Relaxed surfaces of Cu2HgSnS2Te2 (P1)

Miller indices refer to the conventional cell with roughly a = 5.9 Å, b = 5.9 Å, c = 11.7 Å, alpha = 90.0°, beta = 90.0°, gamma = 90.0°. A slab's termination, or an adsorbate's site, needn't be the most stable one. Unless it was free, the lattice is the bulk crystal's, which may come from another functional.

A (01-1) slab (12 Cu, 6 Hg, 12 S, 6 Sn and 12 Te atoms), relaxed in r2SCAN+rVV10 with the first 24 atoms held:
48
Lattice="5.8418 0 0 0.0745 13.0416 0 0 0 30.0535" pbc="T T F"
Te 4.408 3.31 11.694
Te 1.524 9.831 11.694
Cu 2.892 5.31 12.398
Cu 5.85 11.831 12.398
S 1.269 0.592 12.832
S 4.227 7.112 12.832
Cu 0.297 2.548 13.43
Cu 3.255 9.069 13.43
S 1.409 4.477 13.908
S 4.367 10.998 13.908
Sn 5.811 6.385 14.602
Sn 2.927 12.905 14.602
Te 4.599 1.877 15.392
Te 1.716 8.398 15.392
Hg 2.726 3.833 16.035
Hg 5.684 10.354 16.035
Te 4.409 5.876 16.952
Te 1.526 12.397 16.952
Cu 5.778 1.355 17.656
Cu 2.894 7.876 17.656
S 1.271 3.157 18.09
S 4.229 9.678 18.09
Cu 0.298 5.113 18.688
Cu 3.256 11.634 18.688
S 4.522 4.662 7.479
S 1.561 11.169 7.494
Cu 5.876 9.763 7.994
S 1.314 1.926 8.538
Cu 3.674 6.359 8.541
S 4.26 8.496 8.608
Cu 0.631 12.901 8.56
Sn 5.777 3.827 9.26
Sn 2.907 10.44 9.378
Te 1.756 5.803 10.138
Te 4.62 12.444 10.211
Hg 2.648 1.452 10.589
Hg 5.733 7.747 10.689
S 4.231 0.567 19.125
S 1.397 7.052 19.125
Sn 5.881 9.045 19.83
Sn 2.88 2.583 19.855
Te 1.522 11.228 20.64
Te 4.71 4.429 20.776
Hg 3.156 6.709 20.812
Hg 5.733 0.841 21.009
Cu 3.108 9.764 21.698
Te 1.875 1.933 22.36
Te 4.858 8.278 22.377

A (102) slab (10 Cu, 5 Hg, 10 S, 5 Sn and 10 Te atoms), relaxed in r2SCAN+rVV10 with the first 8 atoms held:
40
Lattice="5.8503 0 0 0.1343 16.4979 0 0 0 22.9422" pbc="T T F"
S 1.565 8.152 11.29
Hg 3.007 14.298 11.311
Cu 3.243 2.034 11.412
Te 1.734 4.159 11.441
Sn 2.837 10.282 11.409
S 1.377 12.297 11.44
Te 1.437 0.167 11.604
Cu 2.96 6.404 11.652
Sn 2.99 6.209 6.931
Te 1.587 0.111 7.124
S 1.673 4.006 7.088
Te 1.418 12.693 7.127
S 1.195 7.938 7.399
Hg 2.24 10.173 7.556
Cu 2.7 2.29 7.982
Cu 2.861 14.538 8.044
Hg 0.137 4.163 9.037
Sn 5.751 0.017 9.278
Te 4.649 10.359 9.274
S 4.649 14.329 9.301
S 4.335 2.038 9.438
Cu 0.25 8.165 9.437
Cu 0.259 12.519 9.407
Te 4.334 6.311 9.489
S 4.451 1.945 13.389
S 4.38 6.218 13.411
Cu 0.33 12.484 13.43
Sn 5.703 4.108 13.49
Te 4.616 14.478 13.562
Cu 5.819 0.137 13.726
Hg 0.311 8.163 13.714
Te 4.467 10.489 13.692
Cu 2.733 6.206 14.861
Hg 2.48 1.88 15.041
Cu 2.429 10.63 15.164
S 1.383 12.505 15.404
S 1.367 16.333 15.574
Te 1.365 4.294 15.821
Te 1.925 8.315 15.917
Sn 2.967 14.379 15.966
